Relaxed structures from a DFT study of rutile TiO2; (110) film clamped to the lattice of RuO2

They can include metastable forms, forms that only their symmetry keeps from distorting, and reference structures, such as a clean host or a free molecule. Many lattices were held, and may come from another functional. Learned potentials proposed many of the starting structures, and made any amorphous part.

A crystal, started in the rutile structure (TiO2), relaxed in LDA while clamped as a (110) film:
{"group": "Cmm2", "cell": {"a": 6.265, "b": 6.356, "c": 3.077}, "sites": [["O", "4d", 0.1961, 0.5, 0.5153], ["O", "4e", 0, 0.1971, 0.0137], ["Ti", "2a", 0, 0, 0.4611], ["Ti", "2b", 0, 0.5, 0.9767]]}
